Relaxed point defects in MgTiO3 (R-3)

Each is one defect in a periodic cell, named by the atoms that it adds and removes. Nearby atoms may have rearranged, and its site needn't be the most stable one. Unless it was free, the lattice is the bulk crystal's, which may come from another functional.

One O vacancy (Mg16O47Ti16), relaxed in r2SCAN:
79
Lattice="5.0537 8.7532 0 5.0537 -8.7532 0 0 5.8355 -9.252" pbc="T T T"
Ti 5.056 0.001 -8.94
Ti 2.524 4.391 -8.949
Ti 7.582 4.372 -8.938
Ti 5.058 8.751 -8.93
O 4.2 4.201 -8.151
O 6.875 5.91 -8.152
O 4.06 -1.356 -8.124
O 6.734 -0.171 -8.145
O 4.355 1.52 -8.124
O 1.528 3.024 -8.15
O 6.597 3.005 -8.144
O 9.252 4.21 -8.14
O 1.832 5.915 -8.142
O 4.072 7.383 -8.14
O 6.744 8.592 -8.13
O 4.365 10.29 -8.134
Mg 2.51 1.512 -7.273
Mg 5.051 -2.92 -7.229
Mg 7.582 1.455 -7.232
Mg 5.038 5.821 -7.233
Mg 7.555 7.251 -6.675
Mg 5.06 2.908 -6.643
Mg 2.52 7.279 -6.631
Mg 5.058 11.66 -6.638
O 5.712 -1.533 -5.758
O 3.233 2.829 -5.781
O 5.752 7.203 -5.751
O 6.05 1.373 -5.747
O 8.287 2.837 -5.725
O 0.849 4.534 -5.741
O 5.905 4.536 -5.741
O 3.515 5.737 -5.724
O 8.553 5.745 -5.747
O 3.386 8.914 -5.735
O 6.099 10.071 -5.749
Ti 5.133 0.017 -4.881
Ti 2.52 4.317 -4.939
Ti 7.58 4.392 -4.935
Ti 5.06 8.724 -4.947
Ti 5.071 -2.911 -4.315
Ti 2.529 1.424 -4.298
Ti 7.617 1.487 -4.311
Ti 5.031 5.817 -4.322
O 4.073 -4.28 -3.517
O 6.73 -3.049 -3.516
O 4.359 -1.378 -3.526
O 1.558 0.05 -3.529
O 6.611 0.125 -3.487
O 4.216 1.273 -3.516
O 9.288 1.298 -3.52
O 1.844 3.044 -3.53
O 6.894 2.996 -3.507
O 4.076 4.454 -3.51
O 6.727 5.657 -3.526
O 4.364 7.37 -3.522
Mg 5.07 -5.82 -2.613
Mg 2.535 -1.48 -2.62
Mg 7.587 -1.448 -2.605
Mg 5.055 2.907 -2.608
Mg 5.044 0.005 -2.006
Mg 2.529 4.388 -2.026
Mg 7.582 4.373 -2.023
Mg 5.065 8.751 -2.024
O 5.749 -4.452 -1.104
O 3.375 -2.756 -1.112
O 6.033 -1.547 -1.112
O 3.215 -0.078 -1.107
O 8.283 -0.074 -1.109
O 0.855 1.627 -1.116
O 5.904 1.63 -1.103
O 3.513 2.831 -1.107
O 8.57 2.828 -1.11
O 5.751 4.299 -1.104
O 3.375 6.008 -1.11
O 6.038 7.202 -1.116
Ti 5.053 -2.911 -0.317
Ti 2.528 1.469 -0.312
Ti 7.585 1.461 -0.318
Ti 5.056 5.836 -0.316
